Relaxed structures: Ba3SeO6

One point defect at a time was put into Ba3SeO6: O vacancy; Ba vacancy (9-fold site). The perfect cell has 30 atoms. Its lattice was held, and the atoms relaxed.

Ba3SeO6 (R-3), relaxed in r2SCAN (VASP):
{"group": "R-3", "cell": {"a": 6.129, "c": 14.605}, "sites": [["Ba", "3a", 0, 0, 0], ["Ba", "6c", 0, 0, 0.2531], ["O", "18f", 0.0587, 0.5761, 0.2386], ["Se", "3b", 0, 0, 0.5]]}

A neutral O vacancy in Ba3SeO6 (R-3), 30-atom cell, relaxed in r2SCAN (VASP):
29
Lattice="-6.1288 0 0 3.0644 -5.3077 0 0 0 14.6052" pbc="T T T"
Ba -3.018 -5.293 0.015
Ba 0.03 -3.551 1.173
O -4.417 -1.382 1.229
O -2.738 -3.288 1.445
O -1.903 -0.845 1.438
Se -3.128 -1.815 2.419
O -4.36 -2.784 3.4
O -3.523 -0.34 3.391
O -1.835 -2.251 3.598
Ba -0.185 -0.089 3.746
Ba -0.179 -3.647 4.875
Ba -3.313 -1.859 6.004
O -2.213 -4.495 6.2
O 1.34 -4.975 6.381
O 0.148 -1.684 6.35
Se -0.111 -0.062 7.403
O -3.386 -3.668 8.377
O -4.572 -0.416 8.433
Ba 0.126 -3.495 8.514
Ba -2.869 -1.646 9.663
Ba -2.808 -5.154 10.956
O -1.139 -2.911 10.981
O 0.488 -4.897 11.096
O 1.411 -2.469 11.208
Se 0.155 -3.447 12.141
O -1.108 -4.42 13.084
O -0.193 -2.01 13.178
O 1.437 -3.985 13.295
Ba -2.994 -1.731 13.412

A neutral O vacancy in Ba3SeO6 (R-3), 30-atom cell, relaxed in PBEsol (VASP):
29
Lattice="-6.1042 0 0 3.0521 -5.2864 0 0 0 14.4572" pbc="T T T"
Ba -3.002 -5.274 0.017
Ba 0.038 -3.543 1.148
O -4.41 -1.405 1.192
O -2.683 -3.279 1.414
O -1.898 -0.808 1.417
Se -3.114 -1.812 2.394
O -4.338 -2.814 3.37
O -3.549 -0.342 3.372
O -1.813 -2.223 3.586
Ba -0.186 -0.093 3.722
Ba -0.176 -3.637 4.824
Ba -3.302 -1.851 5.935
O -2.225 -4.441 6.116
O 1.291 -4.984 6.339
O 0.172 -1.681 6.268
Se -0.107 -0.06 7.335
O -3.402 -3.655 8.321
Ba 0.126 -3.48 8.431
O -4.541 -0.386 8.358
Ba -2.857 -1.634 9.56
Ba -2.791 -5.127 10.84
O -1.158 -2.91 10.859
O 0.519 -4.874 10.954
O -4.707 -2.413 11.083
Se 0.158 -3.433 12.015
O -1.089 -4.443 12.958
O -0.219 -2.006 13.071
O 1.462 -3.956 13.165
Ba -2.981 -1.728 13.281

A neutral Ba vacancy (9-fold site) in Ba3SeO6 (R-3), 30-atom cell, spin-polarized, relaxed in r2SCAN (VASP):
29
Lattice="-6.1288 0 0 3.0644 -5.3077 0 0 0 14.6052" pbc="T T T"
Ba 0 0 0.213
Ba 0 -3.538 1.13
O -2.627 -3.133 1.274
O -4.464 -1.466 1.274
O -2.102 -0.708 1.274
Se -3.064 -1.769 2.33
O -4.08 -2.794 3.383
O -1.669 -2.136 3.383
O -3.445 -0.378 3.383
Ba 0 -3.538 4.726
Ba -3.064 -1.769 5.897
O 1.652 -4.748 6.353
O -1.874 -4.365 6.353
O 0.221 -1.503 6.353
Se 0 0 7.328
O -3.291 -3.855 8.399
O -1.144 -0.923 8.399
O -4.758 -0.53 8.399
Ba 0 -3.538 8.563
Ba -3.064 -1.769 9.756
Ba 0 0 11.037
O 0.236 -5.003 11.16
O -1.386 -3.011 11.16
O 1.15 -2.602 11.16
Se 0 -3.538 12.212
O -1.163 -4.477 13.256
O 1.394 -4.077 13.256
O -0.231 -2.062 13.256
Ba -3.064 -1.769 13.398

A neutral Ba vacancy (9-fold site) in Ba3SeO6 (R-3), 30-atom cell, spin-polarized, relaxed in PBEsol (VASP):
29
Lattice="-6.1042 0 0 3.0521 -5.2864 0 0 0 14.4572" pbc="T T T"
Ba 0 0 0.195
Ba 0 -3.524 1.127
O -2.609 -3.126 1.238
O -4.455 -1.464 1.238
O -2.092 -0.697 1.238
Se -3.052 -1.762 2.32
O -4.085 -2.791 3.358
O -1.645 -2.142 3.358
O -3.427 -0.354 3.358
Ba 0 -3.524 4.692
Ba -3.052 -1.762 5.818
O 1.605 -4.784 6.287
O -1.894 -4.284 6.287
O 0.289 -1.504 6.287
Se 0 0 7.259
O -3.346 -3.841 8.342
O -1.105 -0.977 8.342
O -4.706 -0.468 8.342
Ba 0 -3.524 8.473
Ba -3.052 -1.762 9.65
Ba 0 0 10.891
O 0.276 -4.989 11.033
O -1.406 -3.031 11.033
O 1.13 -2.553 11.033
Se 0 -3.524 12.086
O -1.143 -4.495 13.137
O 1.412 -4.029 13.137
O -0.269 -2.049 13.137
Ba -3.052 -1.762 13.265
